Relaxed crystal structures

BiMnO3 (R3c), relaxed in r2SCAN:
{"group": "R3c", "cell": {"a": 5.554, "c": 13.786}, "sites": [["Bi", "6a", 0, 0, 0], ["Mn", "6a", 0, 0, 0.2188], ["O", "18b", 0.1131, 0.35, 0.2903]]}

MgFeO3 (R3), relaxed in r2SCAN:
{"group": "R3", "cell": {"a": 5, "c": 13.334}, "sites": [["Mg", "3a", 0, 0, 0], ["Mg", "3a", 0, 0, 0.4988], ["Fe", "3a", 0, 0, 0.2116], ["Fe", "3a", 0, 0, 0.7073], ["O", "9b", 0.0545, 0.357, 0.2792], ["O", "9b", 0.665, 0.9566, 0.774]]}

CaFeO3 (R-3c), relaxed in r2SCAN:
{"group": "R-3c", "cell": {"a": 5.326, "c": 12.846}, "sites": [["Ca", "6a", 0, 0, 0.25], ["Fe", "6b", 0, 0, 0], ["O", "18e", 0.4426, 0, 0.25]]}

LuVO3 (Cc), relaxed in r2SCAN:
{"group": "Cc", "cell": {"a": 9.271, "b": 5.353, "c": 5.604, "beta": 124.7}, "sites": [["Lu", "4a", 0, 0.2528, 0], ["V", "4a", 0.2171, 0.2493, 0.6494], ["O", "4a", 0.1427, 0.4612, 0.8674], ["O", "4a", 0.2553, 0.9366, 0.8613], ["O", "4a", 0.4621, 0.3599, 0.8649]]}

CoFeO3 (Pna21), relaxed in r2SCAN:
{"group": "Pna2_1", "cell": {"a": 4.973, "b": 8.568, "c": 9.316}, "sites": [["Fe", "4a", 0.1874, 0.1512, 0.579], ["Fe", "4a", 0.6649, 0.0305, 0.7938], ["Co", "4a", 0.1823, 0.147, -0.0013], ["Co", "4a", 0.8274, 0.1649, 0.3062], ["O", "4a", 0.9949, 0.3214, 0.4197], ["O", "4a", 0.5121, 0.4845, 0.4246], ["O", "4a", 0.6649, 0.0038, 0.1965], ["O", "4a", 0.1607, 0.1675, 0.2026], ["O", "4a", 0.8379, 0.1661, 0.6692], ["O", "4a", 0.5262, 0.166, 0.9362]]}

FeGaO3 (Pc), relaxed in r2SCAN:
{"group": "Pn", "cell": {"a": 9.377, "b": 5.076, "c": 8.735, "beta": 90.05}, "sites": [["Ga", "2a", 0.584, 0.9415, 0.152], ["Ga", "2a", 0.0794, 0.5611, 0.8459], ["Ga", "2a", 1.004, 0.9276, 0.1547], ["Ga", "2a", 0.8139, 0.9379, 0.8428], ["Fe", "2a", 0.7967, 0.4242, 0.0377], ["Fe", "2a", 0.2948, 0.0746, 0.9623], ["Fe", "2a", 0.3063, 0.5598, 0.162], ["Fe", "2a", 0.503, 0.5753, 0.8527], ["O", "2a", 0.4306, 0.7312, 0.3279], ["O", "2a", 0.9356, 0.7665, 0.6871], ["O", "2a", 0.4378, 0.2665, 0.4913], ["O", "2a", 0.9358, 0.2171, 0.5159], ["O", "2a", 0.203, 0.4079, 0.9989], ["O", "2a", 0.7037, 0.0938, 0.0006], ["O", "2a", 0.2012, 0.913, 0.1642], ["O", "2a", 0.7015, 0.5978, 0.8425], ["O", "2a", 0.6721, 0.6011, 0.1734], ["O", "2a", 0.1738, 0.8985, 0.8273], ["O", "2a", 0.9417, 0.2687, 0.1707], ["O", "2a", 0.4393, 0.2331, 0.8319]]}

NiScO3 (R3), relaxed in r2SCAN:
{"group": "R3", "cell": {"a": 5.112, "c": 13.447}, "sites": [["Sc", "3a", 0, 0, 0], ["Sc", "3a", 0, 0, 0.4951], ["Ni", "3a", 0, 0, 0.2097], ["Ni", "3a", 0, 0, 0.703], ["O", "9b", 0.0588, 0.3639, 0.2805], ["O", "9b", 0.6601, 0.9502, 0.7768]]}

BiNiO3 (R3), relaxed in r2SCAN:
{"group": "R3", "cell": {"a": 5.456, "c": 13.271}, "sites": [["Bi", "3a", 0, 0, 0], ["Bi", "3a", 0, 0, 0.4978], ["Ni", "3a", 0, 0, 0.229], ["Ni", "3a", 0, 0, 0.7227], ["O", "9b", 0.1157, 0.3602, 0.2997], ["O", "9b", 0.66, 0.891, 0.7963]]}

TlNiO3 (R3), relaxed in r2SCAN:
{"group": "R3", "cell": {"a": 5.327, "c": 13.121}, "sites": [["Tl", "3a", 0, 0, 0], ["Tl", "3a", 0, 0, 0.4972], ["Ni", "3a", 0, 0, 0.2369], ["Ni", "3a", 0, 0, 0.7329], ["O", "9b", 0.0809, 0.3553, 0.3132], ["O", "9b", 0.6706, 0.9305, 0.8098]]}

BiMnO3 (Pna21), relaxed in r2SCAN:
{"group": "Pna2_1", "cell": {"a": 5.61, "b": 5.434, "c": 7.975}, "sites": [["Bi", "4a", 0.0589, 1.0069, 0.285], ["Mn", "4a", -0.003, 0.4992, 0.0045], ["O", "4a", 0.4738, 0.0719, 0.2504], ["O", "4a", 0.3036, 0.6978, 0.0152], ["O", "4a", 0.2904, 0.7114, 0.4597]]}
